Relaxed structures: amorphous SiO2/HfO2 with an oxide layer of 50% Be and 50% Yb

Each slab has the added oxide between SiO2 below and HfO2 above. Learned potentials melted, quenched and relaxed it. DFT then relaxed only its middle, for up to 12 steps.

A slab (Be4Hf24O106Si24Yb4), relaxed in r2SCAN:
162
Lattice="10.5 0 0 0 10.5 0 0 0 28" pbc="T T F"
O 4.651 5.591 5.136
O 7.371 4.934 5.164
O 1.428 1.684 5.411
O 9.384 2.866 5.406
O 2.756 3.813 5.372
O 6.246 7.569 5.351
O 9.777 0.232 5.675
Si 6.162 5.963 5.653
O 4.251 1.66 5.838
Si 10.389 1.69 5.979
O 6.855 2.518 6.016
Si 8.045 3.649 5.992
Si 3.29 5.213 5.955
O 2.093 6.323 5.967
O 6.211 10.37 5.977
Si 2.782 2.344 6.06
O 8.3 8.687 6.124
O 0.492 8.458 6.314
Si 6.706 8.83 6.296
Si 5.757 1.38 6.451
Si 9.676 9.382 6.559
Si 1.117 7.121 7.005
O 6.214 5.723 7.258
O 8.59 4.231 7.432
O 3.717 4.89 7.485
O 10.267 6.33 7.491
O 10.495 1.789 7.611
O 2.528 2.356 7.679
O 6.161 8.542 7.793
O 5.701 1.542 8.064
O 9.468 9.701 8.13
O 0.676 4.146 8.296
Si 9.78 4.975 8.258
Si 5.046 5.304 8.29
O 2.06 7.514 8.277
Si 1.121 2.605 8.453
O 4.676 6.688 8.987
Si 5.151 8.199 9.001
O 3.982 9.302 8.979
O 8.012 1.04 9.126
Si 6.498 1.421 9.482
O 5.127 4.228 9.471
Si 9.016 10.346 9.501
O 9.223 5.146 9.763
O 0.021 7.863 9.828
Si 1.601 7.909 9.786
O 1.516 2.325 9.992
O 10.244 0.45 10.339
O 5.807 0.326 10.384
O 1.961 9.562 10.395
O 6.662 2.651 10.586
O 5.537 8.3 10.613
O 8.435 9.267 10.567
Hf 4.108 9.929 10.837
Si 5.914 4.045 10.856
O 2.283 6.989 10.902
Be 9.661 8.166 11.024
O 6.908 5.286 11.061
Si 8.555 5.442 11.194
Si 2.174 2.133 11.444
Si 0.747 10.224 11.368
O 3.644 1.391 11.493
O 8.733 7.017 11.645
Yb 7.087 8.571 11.98
O 2.336 3.616 12.124
O 1.292 0.996 12.236
O 4.965 3.845 12.219
O 0.187 8.947 12.183
O 9.011 4.649 12.496
O 3.352 8.94 12.598
O 5.571 10.036 12.804
Yb 1.957 7.353 12.871
Si 3.539 4.213 13.054
Yb 5.058 1.679 13.38
O 3.439 5.735 13.571
Si 4.424 9.33 13.742
O 7.405 7.644 13.86
Yb 8.809 6.106 14.009
O 0.297 6.923 14.189
O 3.631 3.137 14.311
O 4.947 8.018 14.52
O 3.921 0.061 14.651
O 6.497 1.739 14.809
Be 6.603 8.178 15.06
O 1.973 8.659 15.218
O 6.101 5.091 15.305
O 0.763 4.056 15.497
Si 0.546 7.875 15.497
O 6.824 9.673 15.485
Hf 4.624 6.275 15.607
O 9.739 8.754 15.772
Si 6.556 0.682 16
Hf 2.453 3.353 16.105
O 8.803 5.549 16.068
O 3.074 5.275 16.298
O 6.822 7.438 16.535
Hf 3.077 9.882 16.523
O 2.231 1.311 16.599
O 0.821 6.806 16.745
O 7.966 0.727 16.935
O 5.161 0.753 16.91
Hf 10.399 4.868 17.113
Hf 7.102 5.036 17.118
O 4.234 8.348 17.121
Hf 8.213 9.045 17.099
O 5.125 5.787 17.589
O 6.516 3.206 17.817
O 1.136 3.389 17.898
O 3.709 3.489 17.902
O 8.861 3.829 17.861
Be 3.62 5.166 17.893
O 1.719 9.367 17.916
Hf 5.584 7.656 18.432
O 9.539 8.252 18.39
Hf 1.462 1.563 18.496
Hf 4.972 2.043 18.491
Hf 8.284 2.043 18.509
Hf 1.184 7.571 18.586
O 6.886 9.028 18.604
O 10.096 1.026 18.916
O 2.877 6.217 18.893
O 7.251 6.249 18.864
O 3.299 0.87 19.036
O 10.209 6.017 19.013
Be 8.771 7.046 19.1
O 6.675 1.081 19.152
O 1.485 2.087 20.64
O 4.979 2.086 20.634
O 8.488 2.089 20.632
O 1.485 7.336 20.636
O 4.982 7.337 20.636
O 8.486 7.339 20.634
O 1.483 4.814 20.83
O 4.98 4.815 20.825
O 8.482 4.817 20.827
O 1.485 10.062 20.828
O 4.981 10.065 20.832
O 8.485 10.069 20.828
Hf 3.232 0.683 21.125
Hf 6.733 0.682 21.119
Hf 10.236 0.685 21.121
Hf 3.231 5.934 21.121
Hf 6.731 5.934 21.119
Hf 10.232 5.934 21.12
Hf 1.482 3.349 22.222
Hf 4.981 3.348 22.215
Hf 8.482 3.347 22.214
Hf 1.483 8.598 22.219
Hf 4.982 8.598 22.22
Hf 8.484 8.601 22.216
O 3.234 2.06 22.594
O 6.734 2.059 22.585
O 10.233 2.059 22.591
O 3.232 4.501 22.647
O 6.73 4.498 22.641
O 10.23 4.5 22.645
O 3.232 7.309 22.591
O 6.734 7.309 22.588
O 10.233 7.31 22.588
O 6.733 9.75 22.645
O 10.233 9.752 22.646
O 3.231 9.75 22.652

A slab (Be4Hf24O106Si24Yb4), relaxed in r2SCAN:
162
Lattice="10.5 0 0 0 10.5 0 0 0 29" pbc="T T F"
O 0.847 8.879 5.432
O 0.932 1.259 5.647
O 0.265 6.257 5.759
O 2.784 7.264 5.774
Si 1.23 7.497 6.202
Si 0.783 10.255 6.283
O 1.045 3.868 6.353
O 8.918 4.305 6.421
O 5.348 8.243 6.384
O 4.71 5.647 6.512
Si 4.135 7.156 6.631
Si 10.377 4.962 6.666
Si 1.398 2.364 6.777
O 9.794 10.191 6.879
O 8.168 1.87 7.003
O 2.973 2.084 7.078
O 4.761 0.127 7.168
O 6.418 3.913 7.199
O 2.071 10.156 7.301
Si 7.937 3.423 7.376
O 7.31 9.97 7.384
Si 5.804 9.42 7.452
Si 8.584 0.428 7.626
Si 3.33 0.616 7.708
Si 5.347 4.935 7.827
O 1.03 7.616 7.832
O 0.608 2.029 8.158
O 10.328 5.417 8.228
O 3.703 7.353 8.19
O 4.253 4.157 8.737
O 5.888 6.121 8.85
O 8.192 3.64 8.949
Si 0.256 6.779 8.996
O 5.713 8.797 8.956
O 9.165 0.664 9.148
Si 4.938 7.411 9.246
O 3.46 0.611 9.315
Si 10.443 1.55 9.564
O 9.584 7.534 9.782
O 1.484 6.505 10.056
Si 3.854 3.749 10.265
O 1.012 0.656 10.364
O 2.623 2.705 10.438
Si 8.71 3.779 10.456
Si 2.564 1.085 10.588
O 9.986 2.758 10.58
O 4.141 7.392 10.634
O 5.148 3.025 10.895
O 9.212 5.245 10.866
Si 2.795 6.528 11.013
O 3.361 5.019 11.113
Si 9.126 6.833 11.183
O 7.603 7.351 11.448
O 7.615 3.387 11.56
O 2.937 0.538 12.064
Si 6.141 3.04 12.165
O 7.674 9.892 12.327
O 2.372 7.103 12.427
O 10.115 7.167 12.419
Si 7.271 8.345 12.682
O 6.251 1.54 12.8
Si 7.489 0.644 13.341
O 5.63 4.046 13.289
O 5.852 8.192 13.376
Si 2.344 0.355 13.593
O 8.694 1.684 13.722
O 1.828 9.306 13.788
O 1.243 1.56 13.941
Yb 10.217 3.26 13.863
O 9.232 5.281 13.914
Si 2.255 7.723 13.893
O 8.364 7.922 13.858
Si 9.753 6.848 14.045
Be 5.083 7.467 14.493
O 0.977 6.827 14.585
O 3.407 0.762 14.749
Be 5.357 3.701 14.726
O 3.579 7.438 14.737
O 7.201 0.041 14.86
O 1.466 4.059 14.876
Hf 2.5 2.377 15.585
O 4.146 3.501 15.644
Be 1.253 5.407 15.581
O 6.591 3.56 15.65
Yb 7.86 5.255 15.71
O 6.032 6.989 15.684
O 9.335 7.032 15.736
Yb 7.487 8.59 15.747
O 9.344 3.481 15.777
Yb 7.835 1.894 15.87
O 1.203 2.286 17.141
O 0.882 5.445 17.107
O 6.229 1.623 17.417
O 6.097 8.978 17.437
O 3.642 1.722 17.454
O 6.206 5.311 17.532
O 3.727 5.4 17.513
O 8.605 8.611 17.506
Hf 5.014 3.621 17.606
O 8.848 5.291 17.633
O 3.617 8.859 17.605
O 8.954 1.838 17.668
Hf 10.154 3.564 17.747
Hf 4.986 7.079 17.713
Hf 10.107 7.167 17.784
O 0.522 8.999 17.896
Hf 4.906 0.07 17.953
Be 10.392 10.201 18.721
Hf 2.294 1.944 19.005
Hf 2.373 5.376 18.996
Hf 7.577 1.778 19.109
O 6.46 3.482 19.148
Hf 7.51 5.282 19.134
O 1.213 7.014 19.127
Hf 7.503 8.838 19.116
Hf 2.25 8.857 19.055
O 1.17 3.697 19.195
O 6.398 7.102 19.193
O 1.206 0.287 19.272
O 6.406 0.073 19.387
O 3.76 3.562 19.37
O 3.702 0.118 19.54
O 8.973 3.587 19.524
O 3.725 7.07 19.486
O 8.967 7.068 19.517
O 9.036 10.431 19.498
O 2.583 1.835 21.162
O 7.83 1.833 21.158
O 2.578 5.326 21.164
O 7.827 5.326 21.165
O 2.582 8.825 21.165
O 7.83 8.823 21.163
O 5.107 1.828 21.354
O 10.356 1.829 21.358
O 5.105 5.327 21.361
O 10.353 5.328 21.367
O 5.106 8.827 21.358
O 10.356 8.826 21.361
Hf 3.994 0.078 21.647
Hf 9.244 0.078 21.645
Hf 3.99 3.577 21.646
Hf 3.991 7.075 21.648
Hf 9.241 3.577 21.651
Hf 9.241 7.077 21.654
Hf 1.328 1.828 22.746
Hf 6.578 1.828 22.742
Hf 6.576 5.326 22.749
Hf 1.327 8.826 22.749
Hf 6.576 8.826 22.746
Hf 1.327 5.326 22.75
O 2.621 0.08 23.117
O 7.87 0.08 23.112
O 2.619 3.577 23.12
O 7.87 3.576 23.122
O 2.618 7.077 23.119
O 7.868 7.077 23.124
O 0.181 0.078 23.172
O 5.431 0.079 23.172
O 0.178 3.576 23.178
O 5.428 3.576 23.172
O 0.178 7.079 23.181
O 5.428 7.078 23.174
